Cs2ZrPAs (Immm)

The formula and the starting structure were drawn at random, so another structure may well be more stable.

How was it computed?
The geometry is from PBE (VASP, 450 eV cutoff) under symmetry constraints. Values from the machine-learned potential PET-OMat-S follow a separate relaxation.

Computing times, on virtual CPUs of a shared server
Method | k-points | One run
PBE (VASP) | 8×8×8 | 4.4 min on 1 CPU
PET-OMat-S | n/a | under 1 s on 1 CPU
One run is the wall time to compute the 5-atom cell from scratch, at fixed geometry with those k-points, plus any analysis of its bands, orbitals and charges, which differs between methods.

The density of states is a broadened average over interpolated bands, and can be 20% or more from the value at the Fermi level itself. The formation energy's elemental references include orthorhombic P.

Where are the atoms?
Orthorhombic, Immm (No. 71), with a = 5.177 Å, b = 5.328 Å, c = 15.063 Å
P 2a (0, 0, 0)
As 2c (0, 0, 1/2)
Zr 2b (1/2, 0, 0)
Cs 4j (0, 1/2, 0.1606)

What does the calculation predict?
Property | PBE | PET-OMat-S
Formation energy (eV/atom) | −0.268 | −0.321
Volume per atom (Å³) | 41.55 | 37.02
Density of states at E_F (states/eV per atom) | 1.14 | n/a

It has no band gap in PBE.

What is known of its stability?
At 0 K, PET-OMat-S finds almost no stiffness against one strain.